Relaxed point defects in GaAlNa2Se4 (I-42m)

Each is one defect in a periodic cell, named by the atoms that it adds and removes. Nearby atoms may have rearranged, and its site needn't be the most stable one. Unless it was free, the lattice is the bulk crystal's, which may come from another functional.

One Se vacancy (Al6Ga6Na12Se23, charge +2), loosely relaxed in r2SCAN:
47
Lattice="-7.6295 -7.6295 0 -7.6295 7.6295 0 -3.8147 3.8147 -9.5413" pbc="T T T"
Al -15.205 0.042 -9.506
Se -9.021 1.216 -8.017
Se -16.515 1.382 -7.976
Se -12.688 2.566 -7.959
Se -10.125 5.133 -7.951
Se -14.05 6.234 -7.965
Se -13.882 -1.266 -7.945
Se -5.206 2.414 -7.943
Ga -7.673 -0.014 -6.435
Ga -15.215 0.056 -6.387
Al -11.41 3.842 -6.365
Na -7.844 3.967 -6.369
Na -11.296 7.425 -6.375
Na -11.529 0.172 -6.331
Na -15.106 3.714 -6.337
Al -4.546 3.084 -5.777
Se -6.308 1.355 -4.893
Se -13.923 1.339 -4.763
Se -10.097 2.576 -4.777
Se -5.148 5.099 -4.755
Se -12.693 5.161 -4.807
Se -8.87 6.378 -4.781
Se -8.871 -1.237 -4.741
Se -2.563 2.452 -4.716
Na -7.448 -3.67 -3.191
Al -15.204 0.041 -3.231
Al -7.573 0.049 -3.17
Na -3.729 0.026 -3.18
Na -11.292 0.185 -3.192
Ga -11.408 3.865 -3.198
Na -7.579 3.915 -3.18
Ga -11.403 -3.759 -3.107
Se -10.093 -2.483 -1.567
Se -13.947 -1.307 -1.609
Se -6.266 -1.239 -1.617
Se -1.33 1.279 -1.646
Se -8.86 1.368 -1.642
Se -12.707 2.537 -1.617
Se -5.063 2.569 -1.533
Se -10.107 5.125 -1.511
Ga -8.131 7.129 -0.369
Na -7.7 -3.639 -0.042
Na -11.242 -0.071 -0.046
Ga -7.595 0.043 -0.027
Na -3.972 0.086 -0.015
Na -7.534 3.642 -0.019
Al -11.451 3.787 -0.004

One Se vacancy (Al6Ga6Na12Se23, charge -2), loosely relaxed in r2SCAN:
47
Lattice="-7.6295 -7.6295 0 -7.6295 7.6295 0 -3.8147 3.8147 -9.5413" pbc="T T T"
Al -7.701 -0.057 -9.53
Ga -11.443 3.858 -9.526
Ga -11.202 -3.146 -9.328
Se -13.897 -1.26 -7.973
Se -9.018 1.204 -7.957
Se -16.507 1.295 -7.971
Se -12.728 2.537 -7.926
Se -5 2.629 -7.934
Se -10.149 5.104 -7.916
Se -14.066 6.248 -7.947
Al -10.964 -3.654 -6.56
Na -7.253 3.735 -6.355
Na -11.582 7.88 -6.392
Ga -7.71 -0.074 -6.341
Na -11.45 -0.037 -6.339
Na -15.334 3.777 -6.347
Al -11.418 3.809 -6.345
Ga -7.615 7.599 -6.349
Se -12.649 -2.542 -4.855
Se -10.18 2.467 -4.761
Se -12.753 5.092 -4.805
Se -8.836 6.22 -4.785
Se -8.951 -1.373 -4.717
Se -6.413 1.221 -4.74
Se -14.001 1.27 -4.738
Se -2.585 2.351 -4.728
Na -7.868 -4.059 -3.215
Na -11.651 -0.231 -3.205
Na -3.86 -0.064 -3.201
Ga -3.85 3.732 -3.247
Ga -11.499 3.76 -3.18
Na -7.46 3.941 -3.175
Al -7.693 -0.054 -3.138
Al -7.682 7.588 -3.123
Se -1.524 1.243 -1.82
Se -10.16 -2.579 -1.61
Se -6.353 -1.306 -1.56
Se -13.923 -1.196 -1.577
Se -8.981 1.271 -1.597
Se -12.838 2.516 -1.569
Se -10.2 5.034 -1.553
Se -5.188 2.564 -1.544
Na -7.728 -3.759 -0.084
Na -11.456 -0.056 -0.051
Na -3.407 -0.046 -0.013
Al -3.815 3.799 -0.018
Na -7.617 4.315 -0.024

One Se vacancy (Al6Ga6Na12Se23, charge +1, atomic moments summing to 0.6 μB), loosely relaxed in r2SCAN:
47
Lattice="-7.6295 -7.6295 0 -7.6295 7.6295 0 -3.8147 3.8147 -9.5413" pbc="T T T"
Al -15.193 0.045 -9.506
Na -7.725 3.909 -9.526
Se -8.997 1.224 -8.011
Se -16.525 1.388 -7.998
Se -12.705 2.55 -7.967
Se -14.04 6.266 -7.964
Se -13.89 -1.265 -7.937
Se -10.138 5.13 -7.944
Se -5.257 2.467 -7.839
Ga -7.648 0.011 -6.403
Ga -15.229 0.069 -6.396
Al -11.435 3.827 -6.371
Na -7.828 3.929 -6.363
Na -11.361 7.453 -6.372
Na -11.523 0.162 -6.33
Na -15.137 3.745 -6.342
Al -4.56 3.113 -5.749
Se -12.741 5.149 -4.851
Se -8.884 -1.255 -4.75
Se -6.319 1.327 -4.79
Se -13.922 1.372 -4.806
Se -10.122 2.548 -4.806
Se -8.861 6.4 -4.784
Se -2.561 2.473 -4.72
Se -5.131 5.129 -4.722
Na -7.448 -3.715 -3.18
Al -15.161 0.075 -3.233
Na -3.666 0.06 -3.165
Na -11.339 0.175 -3.189
Ga -11.448 3.852 -3.214
Na -7.54 3.955 -3.173
Ga -11.387 -3.746 -3.097
Al -7.591 0.008 -3.147
Se -8.895 -6.314 -1.67
Se -13.834 -1.26 -1.702
Se -10.062 -2.496 -1.551
Se -6.266 -1.257 -1.584
Se -8.877 1.346 -1.629
Se -12.715 2.529 -1.554
Se -10.071 5.148 -1.579
Se -5.052 2.568 -1.523
Ga -8.25 6.908 -0.505
Na -7.669 -3.736 -0.065
Na -11.298 -0.052 -0.08
Ga -7.606 0.029 -0.017
Na -7.539 3.682 -0.007
Al -11.413 3.827 -0.017

One Ga vacancy (Al6Ga5Na12Se24, charge -3), loosely relaxed in r2SCAN:
47
Lattice="-7.6295 -7.6295 0 -7.6295 7.6295 0 -3.8147 3.8147 -9.5413" pbc="T T T"
Al -7.628 -0.002 -9.48
Ga -11.45 3.827 -9.481
Se -13.966 -1.291 -7.967
Se -8.908 8.907 -8.017
Se -8.927 1.296 -7.925
Se -12.731 2.531 -7.879
Se -10.158 5.104 -7.875
Se -13.966 6.338 -7.897
Se -10.047 -2.421 -7.776
Se -5.204 2.421 -7.784
Al -3.814 3.813 -6.553
Na -11.329 -0.05 -6.425
Ga -15.264 0.008 -6.351
Na -7.58 3.697 -6.43
Na -15.315 3.927 -6.423
Na -11.556 7.69 -6.418
Ga -7.638 0.007 -6.298
Al -11.439 3.811 -6.324
Se -2.539 2.537 -4.903
Se -5.094 5.093 -4.916
Se -13.965 1.275 -4.772
Se -12.741 5.115 -4.763
Se -8.906 6.336 -4.776
Se -10.147 2.517 -4.731
Se -8.89 -1.273 -4.639
Se -6.354 1.265 -4.646
Ga -11.444 -3.812 -3.28
Na -7.806 -3.903 -3.198
Na -11.523 -0.206 -3.184
Na -3.727 0.176 -3.197
Ga -11.45 3.822 -3.157
Na -7.434 3.89 -3.19
Al -7.617 -0.004 -3.051
Al -7.614 7.608 -3.096
Se -1.37 1.368 -1.86
Se -6.248 6.231 -1.807
Se -10.147 -2.552 -1.612
Se -12.721 2.534 -1.554
Se -5.074 2.518 -1.614
Se -10.168 5.093 -1.555
Se -6.321 -1.301 -1.499
Se -8.926 1.313 -1.541
Na -7.657 -4.572 -0.038
Na -12.186 -0.013 -0.026
Na -3.059 0.025 -0.037
Al -3.8 3.8 -0.045
Na -7.632 4.518 -0.022

One Ga vacancy (Al6Ga5Na12Se24, charge -2, atomic moments summing to 0.6 μB), relaxed in r2SCAN:
47
Lattice="-7.6295 -7.6295 0 -7.6295 7.6295 0 -3.8147 3.8147 -9.5413" pbc="T T T"
Al -7.625 -0.006 -9.5
Na -15.905 3.845 -9.535
Ga -11.443 3.822 -9.495
Se -6.32 6.322 -7.971
Se -8.93 8.925 -8.028
Se -8.913 1.296 -7.946
Se -12.731 2.529 -7.899
Se -10.16 5.111 -7.895
Se -13.971 6.333 -7.915
Se -10.076 -2.405 -7.754
Se -5.164 2.428 -7.792
Al -11.438 -3.815 -6.515
Ga -15.267 0.011 -6.407
Na -11.34 -0.008 -6.405
Na -7.605 3.705 -6.426
Na -15.31 3.943 -6.401
Na -11.564 7.678 -6.391
Ga -7.639 0.004 -6.31
Al -11.44 3.812 -6.344
Se -10.166 -5.088 -4.819
Se -13.952 1.289 -4.837
Se -12.74 5.111 -4.774
Se -5.104 5.101 -4.802
Se -8.93 6.331 -4.846
Se -6.344 1.269 -4.667
Se -10.144 2.519 -4.746
Se -8.887 -1.277 -4.646
Al -7.631 7.622 -3.268
Ga -11.436 -3.818 -3.219
Na -7.726 -3.843 -3.182
Na -11.438 -0.112 -3.166
Na -3.786 0.098 -3.177
Ga -11.447 3.821 -3.17
Na -7.528 3.799 -3.188
Al -7.604 -0.006 -3.074
Se -8.911 -6.327 -1.825
Se -6.36 6.295 -1.797
Se -10.155 -2.544 -1.579
Se -8.913 1.311 -1.559
Se -12.722 2.523 -1.57
Se -5.07 2.514 -1.585
Se -10.154 5.093 -1.567
Se -6.314 -1.305 -1.515
Na -7.618 -4.442 -0.015
Na -3.164 -0.008 -0.02
Al -3.799 3.798 -0.013
Na -7.663 4.311 -0.001

One Al vacancy (Al5Ga6Na12Se24, charge -3), loosely relaxed in r2SCAN:
47
Lattice="-7.6295 -7.6295 0 -7.6295 7.6295 0 -3.8147 3.8147 -9.5413" pbc="T T T"
Na -11.356 -0.061 -9.49
Na -7.583 3.741 -9.499
Na -15.312 3.897 -9.485
Na -11.522 7.68 -9.489
Ga -11.44 -3.814 -9.371
Se -5.232 2.41 -8.151
Se -10.036 -2.412 -8.127
Se -8.922 1.296 -8.025
Se -12.727 2.525 -7.991
Se -10.158 5.094 -7.985
Se -13.96 6.337 -8.002
Se -8.924 8.924 -7.975
Se -6.35 6.348 -7.932
Ga -7.632 0.005 -6.411
Al -11.442 3.804 -6.408
Na -11.439 -0.722 -6.341
Na -15.988 3.801 -6.332
Na -6.894 3.81 -6.346
Ga -7.644 7.643 -6.33
Na -11.429 8.404 -6.342
Se -12.757 5.111 -4.884
Se -8.905 -1.281 -4.766
Se -6.345 1.278 -4.767
Se -10.145 2.502 -4.848
Se -13.987 1.289 -4.732
Se -8.921 6.358 -4.732
Se -12.832 -2.425 -4.563
Se -10.05 -5.194 -4.518
Ga -11.448 -3.801 -3.269
Ga -11.457 3.816 -3.296
Na -7.684 -3.971 -3.177
Na -11.609 -0.062 -3.189
Al -7.624 -0.003 -3.194
Na -3.651 0.063 -3.187
Na -7.565 3.981 -3.193
Al -7.626 7.626 -3.102
Se -8.927 1.304 -1.657
Se -12.713 2.544 -1.671
Se -10.18 5.083 -1.685
Se -10.157 -2.522 -1.551
Se -6.331 -1.301 -1.627
Se -5.1 2.524 -1.558
Se -8.895 -6.354 -1.512
Se -6.348 6.348 -1.499
Al -11.438 3.814 -0.051
Ga -7.635 0.007 -0.03
Al -3.813 3.812 -0.019

One Al vacancy (Al5Ga6Na12Se24, charge -2, atomic moments summing to 0.6 μB), relaxed in r2SCAN:
47
Lattice="-7.6295 -7.6295 0 -7.6295 7.6295 0 -3.8147 3.8147 -9.5413" pbc="T T T"
Na -11.36 -0.04 -9.513
Na -7.601 3.736 -9.511
Na -15.275 3.897 -9.493
Na -11.512 7.628 -9.507
Al -7.621 7.619 -9.506
Ga -11.451 -3.805 -9.393
Se -5.204 2.398 -8.176
Se -10.061 -2.427 -8.128
Se -16.566 1.309 -7.973
Se -8.92 1.298 -8.015
Se -12.732 2.521 -7.979
Se -10.159 5.101 -7.972
Se -13.969 6.34 -7.984
Se -6.328 6.328 -7.915
Na -11.417 -0.555 -6.356
Ga -7.637 0.009 -6.4
Al -11.449 3.808 -6.403
Na -6.975 3.788 -6.363
Ga -7.647 7.645 -6.359
Na -11.453 8.305 -6.352
Na -15.894 3.824 -6.339
Se -12.763 5.113 -4.876
Se -8.917 -1.282 -4.76
Se -13.986 1.286 -4.768
Se -6.346 1.292 -4.76
Se -10.159 2.506 -4.833
Se -8.914 6.348 -4.771
Se -12.764 -2.455 -4.511
Se -2.478 2.478 -4.519
Ga -11.472 3.82 -3.278
Na -7.61 -3.905 -3.195
Na -11.513 0.043 -3.187
Al -7.626 -0.003 -3.19
Na -3.723 -0.018 -3.2
Na -7.667 3.89 -3.2
Al -7.637 7.633 -3.17
Ga -11.425 -3.82 -3.113
Se -12.726 2.541 -1.656
Se -10.183 5.087 -1.679
Se -13.966 -1.29 -1.633
Se -6.332 -1.295 -1.619
Se -8.929 1.298 -1.648
Se -1.268 1.265 -1.595
Se -10.135 -2.523 -1.488
Se -5.108 2.514 -1.499
Ga -7.635 0.004 -0.014
Al -11.438 3.814 -0.045

One interstitial Se atom (Al6Ga6Na12Se25, charge -2), relaxed in r2SCAN:
49
Lattice="-7.6295 -7.6295 0 -7.6295 7.6295 0 -3.8147 3.8147 -9.5413" pbc="T T T"
Na -11.857 7.277 -9.507
Ga -11.496 11.338 -9.488
Al -15.156 -0.028 -9.436
Se -9.274 1.227 -8.374
Se -14.146 6.06 -8.244
Se -12.765 2.428 -7.991
Se -10.238 5.066 -7.993
Se -10.215 -2.61 -7.928
Se -16.39 1.351 -7.905
Se -5.147 2.414 -7.882
Se -6.273 6.256 -7.873
Na -11.099 -0.063 -6.465
Ga -7.352 0.356 -6.537
Al -11.419 3.665 -6.487
Na -10.858 7.791 -6.462
Na -15.445 4.124 -6.444
Ga -15.113 0.004 -6.312
Na -7.609 3.713 -6.338
Al -3.865 3.781 -6.311
Se -12.891 4.731 -4.9
Se -12.658 -2.43 -4.756
Se -8.923 -1.176 -4.794
Se -5.325 -0.397 -4.804
Se -10.085 2.528 -4.844
Se -10.103 -5.036 -4.717
Se -13.847 1.229 -4.713
Se -8.846 6.372 -4.723
Se -6.414 2.017 -4.292
Al -7.545 0.135 -3.357
Na -11.233 -0.105 -3.299
Na -7.827 -3.497 -3.247
Ga -11.457 3.686 -3.214
Al -15.141 0.005 -3.128
Ga -3.889 3.805 -3.109
Na -7.839 4.086 -3.054
Na -3.386 0.23 -3.007
Se -6.469 -1.261 -1.702
Se -9.014 1.262 -1.714
Se -12.814 2.392 -1.726
Se -8.831 -6.328 -1.581
Se -10.3 5.061 -1.608
Se -10.152 -2.544 -1.527
Se -6.363 6.23 -1.533
Se -5.013 2.508 -1.388
Al -4.011 -3.971 -0.052
Na -7.712 -3.854 -0.095
Ga -7.782 -0.064 -0.114
Na -11.449 -0.037 -0.114
Na -4.228 -0.24 -0.023

One interstitial Se atom (Al6Ga6Na12Se25, charge -1, atomic moments summing to 0.6 μB), relaxed in r2SCAN:
49
Lattice="-7.6295 -7.6295 0 -7.6295 7.6295 0 -3.8147 3.8147 -9.5413" pbc="T T T"
Na -11.759 7.356 -9.528
Al -7.581 7.58 -9.521
Ga -11.474 11.367 -9.512
Se -9.061 1.285 -8.151
Se -14.092 6.135 -8.18
Se -16.423 1.326 -7.963
Se -12.749 2.409 -7.978
Se -10.236 5.083 -7.963
Se -10.191 -2.573 -7.945
Se -5.105 2.448 -7.898
Se -6.315 6.26 -7.94
Al -11.419 3.664 -6.463
Na -10.906 7.813 -6.466
Na -11.211 -0.062 -6.401
Ga -15.142 0.004 -6.351
Ga -7.49 0.107 -6.423
Na -7.675 3.916 -6.403
Na -15.434 3.983 -6.441
Al -3.844 3.807 -6.34
Se -12.909 4.7 -4.865
Se -10.102 -5.039 -4.753
Se -12.684 -2.442 -4.793
Se -8.926 -1.222 -4.765
Se -5.366 -0.459 -4.804
Se -10.112 2.52 -4.806
Se -13.857 1.23 -4.74
Se -8.865 6.372 -4.746
Se -6.64 1.928 -4.56
Na -11.294 -0.082 -3.251
Al -7.533 0.085 -3.293
Na -7.792 -3.625 -3.201
Al -15.156 0 -3.154
Ga -11.459 3.684 -3.173
Ga -3.863 3.834 -3.163
Na -3.374 0.229 -3.052
Na -7.792 4.069 -3.098
Se -8.993 1.251 -1.674
Se -8.828 -6.318 -1.599
Se -10.152 -2.547 -1.561
Se -6.427 -1.287 -1.613
Se -12.813 2.436 -1.638
Se -10.266 5.084 -1.615
Se -6.352 6.253 -1.553
Se -5.068 2.501 -1.528
Na -11.45 -0.017 -0.08
Ga -7.756 -0.049 -0.062
Al -3.937 -3.905 -0.036
Na -7.629 -3.814 -0.037
Na -4.133 -0.162 -0.033

One interstitial Na atom (Al6Ga6Na13Se24, charge +1), loosely relaxed in r2SCAN:
49
Lattice="-7.6295 -7.6295 0 -7.6295 7.6295 0 -3.8147 3.8147 -9.5413" pbc="T T T"
Na -11.472 0.016 -9.524
Ga -11.495 3.898 -9.508
Ga -11.437 11.355 -9.52
Se -16.166 1.455 -8.067
Se -9.032 1.433 -8.003
Se -14.335 6.248 -8.019
Se -6.309 6.203 -7.968
Se -10.232 -2.546 -7.917
Se -4.986 2.338 -7.865
Se -12.703 2.516 -7.936
Se -10.379 5.303 -7.821
Na -10.419 8.256 -6.508
Ga -15.078 -0.003 -6.384
Ga -7.891 0.056 -6.378
Na -15.339 3.847 -6.368
Na -11.481 -0.031 -6.343
Al -11.517 3.779 -6.299
Al -3.829 3.802 -6.318
Na -7.741 3.881 -6.333
Na -12.586 6.979 -6.217
Se -6.44 1.26 -4.786
Se -5.189 5.046 -4.786
Se -8.918 6.4 -4.814
Se -10.09 -5.021 -4.691
Se -9.044 -1.253 -4.722
Se -13.874 1.204 -4.703
Se -10.13 2.568 -4.738
Se -12.948 4.871 -4.677
Na -11.481 -0.069 -3.188
Al -7.696 -0.002 -3.152
Na -7.594 3.805 -3.167
Al -7.602 7.575 -3.157
Na -7.671 -3.947 -3.134
Na -3.804 0.05 -3.106
Ga -11.478 3.742 -3.119
Ga -3.865 3.839 -3.144
Se -10.073 -2.572 -1.62
Se -1.299 1.208 -1.589
Se -8.995 1.323 -1.612
Se -12.836 2.504 -1.558
Se -10.235 5.112 -1.559
Se -6.325 6.261 -1.579
Se -6.343 -1.196 -1.544
Se -5.093 2.513 -1.537
Na -11.414 0.039 -0.054
Na -7.891 3.715 -0.051
Al -11.318 -3.876 -0.04
Al -3.994 -3.746 -0.026
Na -3.782 -0.015 -0.015

One interstitial Ga atom (Al6Ga7Na12Se24, charge +3), loosely relaxed in r2SCAN:
49
Lattice="-7.6295 -7.6295 0 -7.6295 7.6295 0 -3.8147 3.8147 -9.5413" pbc="T T T"
Ga -12.428 -2.8 -8.996
Ga -10.395 10.379 -8.968
Se -10.197 -2.601 -7.966
Se -16.339 1.333 -7.977
Se -8.888 1.285 -7.981
Se -5.011 2.541 -7.988
Se -6.537 6.206 -7.991
Se -12.668 2.458 -7.931
Se -10.177 5.107 -7.925
Se -13.961 6.288 -7.948
Ga -7.617 -0.026 -6.367
Na -11.272 0.211 -6.251
Na -7.859 3.69 -6.277
Na -14.992 3.816 -6.288
Al -11.42 3.78 -6.333
Na -11.516 7.371 -6.256
Al -3.798 3.774 -6.196
Ga -7.585 7.57 -6.106
Se -8.913 -1.33 -4.798
Se -6.312 1.275 -4.803
Se -2.484 2.453 -4.763
Se -12.729 5.071 -4.775
Se -5.132 5.113 -4.826
Se -10.126 2.509 -4.729
Se -13.918 1.24 -4.634
Se -8.91 6.312 -4.619
Na -7.586 -3.734 -3.185
Na -11.359 0.002 -3.15
Al -7.612 -0.025 -3.242
Na -3.907 -0.04 -3.157
Na -7.621 3.734 -3.169
Ga -3.821 3.807 -3.21
Ga -11.436 3.805 -3.137
Al -7.622 7.621 -3.016
Se -9.04 -6.204 -1.713
Se -13.819 -1.401 -1.677
Se -8.918 1.252 -1.67
Se -10.108 -2.548 -1.628
Se -6.309 -1.286 -1.637
Se -12.737 2.496 -1.553
Se -5.152 2.529 -1.625
Se -10.12 5.097 -1.546
Al -3.804 3.793 -0.154
Na -7.444 -3.454 -0.084
Na -7.806 3.402 -0.076
Na -4.187 -0.081 -0.037
Na -11.015 0.049 -0.04
Ga -7.621 -0.013 -0.022
Al -11.42 3.782 -0.005

One interstitial Ga atom (Al6Ga7Na12Se24, charge +1), relaxed in r2SCAN:
49
Lattice="-7.6295 -7.6295 0 -7.6295 7.6295 0 -3.8147 3.8147 -9.5413" pbc="T T T"
Al -15.209 0.152 -9.48
Na -11.374 7.794 -9.462
Se -8.91 1.263 -8.136
Se -13.938 -1.244 -7.992
Se -12.692 2.488 -8.026
Se -5.095 2.557 -7.951
Se -10.108 5.069 -7.975
Se -13.938 6.286 -7.979
Se -10.166 -2.478 -7.937
Se -16.523 1.387 -7.88
Ga -7.724 -0.071 -6.481
Al -11.369 3.707 -6.455
Na -7.585 3.781 -6.515
Al -11.447 -3.774 -6.359
Ga -15.201 0.042 -6.381
Na -11.491 -0.044 -6.401
Na -15.268 3.788 -6.405
Na -11.601 7.684 -6.258
Se -6.542 1.336 -4.915
Se -10.155 2.317 -4.884
Se -12.741 -2.425 -4.838
Se -8.899 -1.399 -4.838
Se -12.655 4.958 -4.837
Se -8.636 6.115 -4.764
Se -13.994 1.32 -4.736
Se -2.626 2.547 -4.706
Ga -10.8 6.534 -3.407
Al -7.688 -0.05 -3.268
Ga -11.448 3.499 -3.265
Na -7.75 -3.908 -3.2
Ga -11.489 -3.619 -3.156
Na -11.433 -0.075 -3.21
Na -7.6 3.644 -3.214
Al -15.169 -0.033 -3.144
Na -4.579 1.047 -3.119
Se -6.262 -1.24 -1.706
Se -8.94 1.229 -1.679
Se -1.358 1.22 -1.667
Se -9.986 4.776 -1.677
Se -10.084 -2.469 -1.575
Se -12.779 2.434 -1.594
Se -13.894 -1.232 -1.522
Se -5.259 2.888 -1.449
Na -3.697 -0.161 -0.187
Ga -7.584 0.001 -0.073
Ga -7.629 -7.568 -0.001
Na -7.594 -3.743 -0.01
Na -11.376 0.02 -0.026
Al -11.439 3.689 -0.049

One interstitial Ga atom (Al6Ga7Na12Se24, charge +2, atomic moments summing to 0.6 μB), loosely relaxed in r2SCAN:
49
Lattice="-7.6295 -7.6295 0 -7.6295 7.6295 0 -3.8147 3.8147 -9.5413" pbc="T T T"
Al -15.218 0.13 -9.509
Na -11.46 0.131 -9.516
Na -11.33 7.74 -9.499
Se -8.947 1.293 -8.085
Se -10.221 -2.464 -7.967
Se -13.936 -1.215 -7.975
Se -12.721 2.569 -7.977
Se -5.138 2.554 -7.974
Se -10.095 5.117 -7.962
Se -13.962 6.319 -7.991
Se -16.54 1.41 -7.939
Ga -7.723 -0.049 -6.454
Na -7.558 3.747 -6.479
Na -11.491 -0.041 -6.395
Ga -15.185 0.145 -6.429
Na -15.361 3.842 -6.444
Al -11.33 3.75 -6.445
Al -3.856 3.857 -6.385
Na -11.631 7.816 -6.385
Se -6.504 1.325 -4.88
Se -10.162 2.31 -4.883
Se -12.752 -2.434 -4.827
Se -8.885 -1.406 -4.822
Se -2.638 2.52 -4.759
Se -8.568 6.121 -4.772
Se -14 1.377 -4.738
Se -12.524 5.077 -4.743
Ga -10.613 6.273 -3.488
Na -7.827 -3.909 -3.185
Ga -11.483 -3.67 -3.175
Na -11.386 -0.162 -3.209
Al -7.677 -0.05 -3.248
Ga -11.453 3.4 -3.227
Na -7.532 3.622 -3.208
Al -15.123 -0.013 -3.14
Na -4.462 0.889 -3.128
Se -6.254 -1.22 -1.664
Se -1.437 1.133 -1.724
Se -8.952 1.242 -1.677
Se -9.992 4.746 -1.668
Se -10.079 -2.499 -1.591
Se -12.834 2.442 -1.565
Se -13.886 -1.24 -1.523
Se -5.221 2.803 -1.484
Na -3.811 -0.041 -0.084
Ga -7.665 -7.59 -0.019
Na -11.369 0.031 -0.038
Ga -7.595 0.041 -0.048
Al -11.522 3.711 -0.005

One interstitial Al atom (Al7Ga6Na12Se24, charge +3), loosely relaxed in r2SCAN:
49
Lattice="-7.6295 -7.6295 0 -7.6295 7.6295 0 -3.8147 3.8147 -9.5413" pbc="T T T"
Ga -19.047 3.821 -9.522
Al -7.593 -0.01 -9.378
Se -16.517 1.279 -8.05
Se -9.027 1.431 -8.096
Se -13.936 -1.287 -8.016
Se -12.745 2.526 -8.002
Se -10.113 5.131 -8.001
Se -13.83 6.237 -7.995
Se -10.111 -2.516 -7.928
Se -5.085 2.511 -7.933
Na -15.39 3.408 -6.451
Al -11.413 3.811 -6.534
Al -11.404 -3.829 -6.384
Na -11.785 -0.111 -6.442
Ga -15.23 0.003 -6.401
Na -7.477 4.19 -6.447
Na -11.009 7.755 -6.449
Ga -8.59 0.998 -5.844
Al -6.554 -1.05 -5.744
Se -10.113 -5.131 -4.789
Se -12.701 -2.529 -4.818
Se -8.797 -1.267 -4.818
Se -6.339 1.199 -4.811
Se -13.931 1.274 -4.765
Se -10.198 2.533 -4.826
Se -12.611 5.05 -4.806
Se -8.863 6.319 -4.767
Ga -11.406 -3.825 -3.208
Al -15.21 -0.022 -3.169
Na -7.616 -4.086 -3.114
Na -11.646 -0.151 -3.114
Na -3.524 0.003 -3.126
Na -7.457 4.038 -3.106
Al -7.583 -0.027 -3.022
Ga -11.356 3.757 -2.922
Se -8.921 1.318 -1.667
Se -8.886 -6.347 -1.619
Se -10.107 -2.529 -1.638
Se -13.927 -1.304 -1.566
Se -6.269 -1.338 -1.579
Se -5.073 2.5 -1.64
Se -12.684 2.488 -1.45
Se -10.083 5.076 -1.448
Al -11.409 -3.825 -0.08
Na -7.723 -3.823 -0.018
Na -11.41 -0.063 -0.008
Ga -7.618 0.02 -0.039
Na -3.746 0.112 -0.016
Na -7.53 3.809 -0.005

One interstitial Al atom (Al7Ga6Na12Se24, charge +2, atomic moments summing to 0.7 μB), loosely relaxed in r2SCAN:
49
Lattice="-7.6295 -7.6295 0 -7.6295 7.6295 0 -3.8147 3.8147 -9.5413" pbc="T T T"
Ga -19.045 3.817 -9.511
Al -7.595 -0.009 -9.442
Se -9.017 1.412 -8.195
Se -13.83 6.23 -8.087
Se -13.936 -1.295 -7.995
Se -16.51 1.28 -8.029
Se -12.712 2.517 -7.974
Se -10.112 5.106 -7.972
Se -10.113 -2.53 -7.908
Se -5.068 2.51 -7.908
Al -11.395 3.793 -6.455
Al -11.396 -3.835 -6.356
Na -11.74 -0.104 -6.433
Ga -15.227 -0.002 -6.384
Na -15.352 3.438 -6.433
Na -7.49 4.137 -6.43
Na -11.035 7.736 -6.429
Ga -8.634 1.013 -5.903
Al -6.572 -1.029 -5.84
Se -8.762 -1.331 -4.851
Se -6.298 1.17 -4.857
Se -10.104 -5.13 -4.757
Se -12.696 -2.53 -4.793
Se -13.927 1.268 -4.755
Se -12.677 5.094 -4.838
Se -8.869 6.322 -4.758
Se -10.158 2.541 -4.736
Ga -11.406 -3.823 -3.18
Al -15.213 -0.021 -3.158
Na -7.579 -4.034 -3.126
Na -11.609 -0.059 -3.109
Al -7.573 -0.034 -3.095
Na -3.577 -0.03 -3.126
Na -7.544 4.003 -3.111
Ga -11.398 3.804 -2.94
Se -8.902 1.299 -1.689
Se -8.889 -6.346 -1.61
Se -10.108 -2.523 -1.609
Se -13.926 -1.307 -1.565
Se -6.277 -1.325 -1.607
Se -5.079 2.504 -1.615
Se -12.727 2.494 -1.441
Se -10.089 5.125 -1.434
Al -11.407 -3.828 -0.059
Na -7.66 -3.822 -0.016
Na -11.407 -0.009 -0.002
Ga -7.607 0.009 -0.039
Na -3.761 0.052 -0.013
Na -7.582 3.808 0

Se in place of one Na atom (Al6Ga6Na11Se25, charge +1), relaxed in r2SCAN:
48
Lattice="-7.6295 -7.6295 0 -7.6295 7.6295 0 -3.8147 3.8147 -9.5413" pbc="T T T"
Na -15.232 3.818 -9.176
Se -11.479 -0.014 -8.269
Se -10.336 -2.465 -8.121
Se -13.909 -1.13 -8.126
Se -8.973 1.138 -8.139
Se -16.587 1.348 -8.065
Se -12.554 2.472 -8.086
Se -5.245 2.564 -8.05
Se -10.007 5.058 -8.068
Se -13.922 6.282 -8.036
Al -3.955 3.836 -6.459
Na -11.424 7.652 -6.478
Ga -7.64 -0.094 -6.448
Ga -15.242 0.121 -6.444
Al -11.26 3.793 -6.447
Na -7.615 3.819 -6.406
Na -11.369 0.04 -5.572
Na -15.238 3.8 -5.551
Se -12.623 5.089 -4.967
Se -6.343 1.272 -4.925
Se -2.624 2.544 -4.932
Se -5.193 5.149 -4.894
Se -8.895 6.353 -4.944
Se -8.905 -1.318 -4.815
Se -13.943 1.294 -4.801
Se -10.008 2.525 -4.84
Na -3.837 -0.006 -3.359
Al -7.586 0.006 -3.297
Ga -11.411 3.795 -3.302
Na -7.596 3.832 -3.257
Ga -3.856 3.855 -3.309
Al -7.669 7.607 -3.299
Na -11.516 -0.048 -2.726
Na -7.633 -3.827 -1.757
Se -6.198 -1.267 -1.783
Se -1.46 1.236 -1.822
Se -10.223 -2.436 -1.719
Se -8.854 1.279 -1.689
Se -12.661 2.427 -1.728
Se -5.133 2.576 -1.686
Se -10.134 5.048 -1.663
Se -6.437 6.33 -1.649
Al -11.509 -3.693 -0.166
Na -3.83 -0.06 -0.21
Ga -7.462 -0.001 -0.178
Ga -0.203 0.007 -0.177
Al -11.391 3.681 -0.151
Na -7.653 3.786 -0.135
